Relaxed structures: Cs2SnCl2At2

In Cs2SnCl2At2, one Cl atom in 10 was replaced by F or Br. All runs used one cell of 35 atoms, in which the atoms and the lattice relaxed.

Cs2SnCl2At2 (I4/mmm), relaxed in LDA (CP2K):
{"group": "I4/mmm", "cell": {"a": 5.484, "c": 18.682}, "sites": [["At", "4e", 0, 0, 0.1704], ["Cl", "4c", 0, 0.5, 0], ["Cs", "4e", 0, 0, 0.3753], ["Sn", "2a", 0, 0, 0]]}

F substituting for Cl in Cs2SnCl2At2 (I4/mmm), 1 in 10, relaxed in HSE06 (our DFT code):
{"group": "C2/m", "cell": {"a": 17.513, "b": 19.73, "c": 12.433, "beta": 133.6}, "sites": [["At", "4g", 0, 0.3337, 0], ["At", "8j", 0.0928, 0.165, 0.4056], ["At", "8j", 0.1986, 0.335, 0.7933], ["Cl", "2d", 0, 0.5, 0.5], ["Cl", "4i", 0.0902, 0.5, 0.8829], ["Cl", "4i", 0.1057, 0, 0.8931], ["Cl", "4i", 0.1942, 0, 0.3039], ["Cl", "4i", 0.2078, 0.5, 0.2911], ["Cs", "4g", 0, 0.1233, 0], ["Cs", "8j", 0.1073, 0.3741, 0.4037], ["Cs", "8j", 0.2092, 0.1313, 0.8164], ["F", "2c", 0, 0, 0.5], ["Sn", "2b", 0, 0.5, 0], ["Sn", "4i", 0.083, 0, 0.4153], ["Sn", "4i", 0.2013, 0.5, 0.7933]]}

F substituting for Cl in Cs2SnCl2At2 (I4/mmm), 1 in 10, relaxed in PBEsol (our DFT code):
{"group": "C2/m", "cell": {"a": 17.173, "b": 19.105, "c": 12.188, "beta": 133.61}, "sites": [["At", "4h", 0, 0.1692, 0.5], ["At", "8j", 0.0943, 0.3314, 0.9042], ["At", "8j", 0.1989, 0.1683, 0.2952], ["Cl", "2a", 0, 0, 0], ["Cl", "4i", 0.0955, 0, 0.3889], ["Cl", "4i", 0.1045, 0.5, 0.3971], ["Cl", "4i", 0.1919, 0.5, 0.8061], ["Cl", "4i", 0.2053, 0, 0.7942], ["Cs", "4h", 0, 0.3762, 0.5], ["Cs", "8j", 0.1052, 0.1252, 0.9029], ["Cs", "8j", 0.2061, 0.3716, 0.3109], ["F", "2b", 0, 0.5, 0], ["Sn", "2c", 0, 0, 0.5], ["Sn", "4i", 0.0852, 0.5, 0.9136], ["Sn", "4i", 0.203, 0, 0.2945]]}

F substituting for Cl in Cs2SnCl2At2 (I4/mmm), 1 in 10, relaxed in r2SCAN (our DFT code):
{"group": "C2/m", "cell": {"a": 17.422, "b": 19.446, "c": 12.367, "beta": 133.59}, "sites": [["At", "4h", 0, 0.1686, 0.5], ["At", "8j", 0.0937, 0.3325, 0.9047], ["At", "8j", 0.1984, 0.1673, 0.2943], ["Cl", "2a", 0, 0, 0], ["Cl", "4i", 0.0942, 0, 0.3873], ["Cl", "4i", 0.1045, 0.5, 0.3952], ["Cl", "4i", 0.1931, 0.5, 0.8056], ["Cl", "4i", 0.2062, 0, 0.7935], ["Cs", "4h", 0, 0.3773, 0.5], ["Cs", "8j", 0.1061, 0.1247, 0.903], ["Cs", "8j", 0.2071, 0.3713, 0.3129], ["F", "2b", 0, 0.5, 0], ["Sn", "2c", 0, 0, 0.5], ["Sn", "4i", 0.0838, 0.5, 0.9148], ["Sn", "4i", 0.2024, 0, 0.2937]]}

F substituting for Cl in Cs2SnCl2At2 (I4/mmm), 1 in 10, relaxed in LDA (CP2K):
{"group": "C2/m", "cell": {"a": 16.914, "b": 18.725, "c": 12.002, "beta": 133.64}, "sites": [["At", "4h", 0, 0.171, 0.5], ["At", "8j", 0.0953, 0.3296, 0.9034], ["At", "8j", 0.1989, 0.1701, 0.2959], ["Cl", "2a", 0, 0, 0], ["Cl", "4i", 0.0977, 0, 0.3914], ["Cl", "4i", 0.1031, 0.5, 0.3982], ["Cl", "4i", 0.1916, 0.5, 0.807], ["Cl", "4i", 0.2041, 0, 0.7959], ["Cs", "4h", 0, 0.3768, 0.5], ["Cs", "8j", 0.1044, 0.1242, 0.9022], ["Cs", "8j", 0.2047, 0.3734, 0.3087], ["F", "2b", 0, 0.5, 0], ["Sn", "2c", 0, 0, 0.5], ["Sn", "4i", 0.0857, 0.5, 0.9132], ["Sn", "4i", 0.2037, 0, 0.2945]]}

Br substituting for Cl in Cs2SnCl2At2 (I4/mmm), 1 in 10, relaxed in HSE06 (our DFT code):
{"group": "C2/m", "cell": {"a": 17.944, "b": 19.673, "c": 12.7, "beta": 134.64}, "sites": [["At", "4h", 0, 0.1655, 0.5], ["At", "8j", 0.0999, 0.3346, 0.9], ["At", "8j", 0.2021, 0.1653, 0.3035], ["Br", "2a", 0, 0, 0], ["Cl", "2b", 0, 0.5, 0], ["Cl", "4i", 0.0962, 0.5, 0.3935], ["Cl", "4i", 0.1034, 0, 0.4049], ["Cl", "4i", 0.1969, 0.5, 0.7955], ["Cl", "4i", 0.1979, 0, 0.7992], ["Cs", "4h", 0, 0.3725, 0.5], ["Cs", "8j", 0.1007, 0.1284, 0.8989], ["Cs", "8j", 0.1998, 0.3727, 0.2986], ["Sn", "2c", 0, 0, 0.5], ["Sn", "4i", 0.1012, 0.5, 0.9013], ["Sn", "4i", 0.206, 0, 0.3093]]}

Br substituting for Cl in Cs2SnCl2At2 (I4/mmm), 1 in 10, relaxed in PBEsol (our DFT code):
{"group": "C2/m", "cell": {"a": 17.623, "b": 19.068, "c": 12.471, "beta": 134.68}, "sites": [["At", "4h", 0, 0.1685, 0.5], ["At", "8j", 0.0999, 0.3315, 0.9001], ["At", "8j", 0.2014, 0.1684, 0.3023], ["Br", "2a", 0, 0, 0], ["Cl", "2b", 0, 0.5, 0], ["Cl", "4i", 0.0964, 0.5, 0.3943], ["Cl", "4i", 0.1017, 0, 0.4025], ["Cl", "4i", 0.1988, 0.5, 0.7981], ["Cl", "4i", 0.1989, 0, 0.7985], ["Cs", "4h", 0, 0.3737, 0.5], ["Cs", "8j", 0.1005, 0.1268, 0.8991], ["Cs", "8j", 0.1997, 0.3738, 0.2992], ["Sn", "2c", 0, 0, 0.5], ["Sn", "4i", 0.1015, 0.5, 0.9022], ["Sn", "4i", 0.206, 0, 0.309]]}

Br substituting for Cl in Cs2SnCl2At2 (I4/mmm), 1 in 10, relaxed in r2SCAN (our DFT code):
{"group": "C2/m", "cell": {"a": 17.868, "b": 19.411, "c": 12.646, "beta": 134.67}, "sites": [["At", "4g", 0, 0.3322, 0], ["At", "8j", 0.0997, 0.1675, 0.3999], ["At", "8j", 0.2019, 0.3324, 0.803], ["Br", "2d", 0, 0.5, 0.5], ["Cl", "2c", 0, 0, 0.5], ["Cl", "4i", 0.0958, 0, 0.8933], ["Cl", "4i", 0.1022, 0.5, 0.9033], ["Cl", "4i", 0.198, 0, 0.2972], ["Cl", "4i", 0.1984, 0.5, 0.2986], ["Cs", "4g", 0, 0.1259, 0], ["Cs", "8j", 0.1008, 0.3732, 0.3989], ["Cs", "8j", 0.1998, 0.1257, 0.7989], ["Sn", "2b", 0, 0.5, 0], ["Sn", "4i", 0.1017, 0, 0.4023], ["Sn", "4i", 0.2059, 0.5, 0.809]]}

Br substituting for Cl in Cs2SnCl2At2 (I4/mmm), 1 in 10, relaxed in LDA (CP2K):
{"group": "C2/m", "cell": {"a": 17.342, "b": 18.702, "c": 12.274, "beta": 134.65}, "sites": [["At", "4g", 0, 0.3297, 0], ["At", "8j", 0.0997, 0.1702, 0.4], ["At", "8j", 0.2017, 0.3298, 0.8027], ["Br", "2d", 0, 0.5, 0.5], ["Cl", "2c", 0, 0, 0.5], ["Cl", "4i", 0.0958, 0, 0.8933], ["Cl", "4i", 0.1018, 0.5, 0.9027], ["Cl", "4i", 0.1985, 0, 0.2979], ["Cl", "4i", 0.1986, 0.5, 0.2983], ["Cs", "4g", 0, 0.1251, 0], ["Cs", "8j", 0.1009, 0.374, 0.3988], ["Cs", "8j", 0.1998, 0.1251, 0.7991], ["Sn", "2b", 0, 0.5, 0], ["Sn", "4i", 0.1022, 0, 0.4032], ["Sn", "4i", 0.2068, 0.5, 0.8103]]}
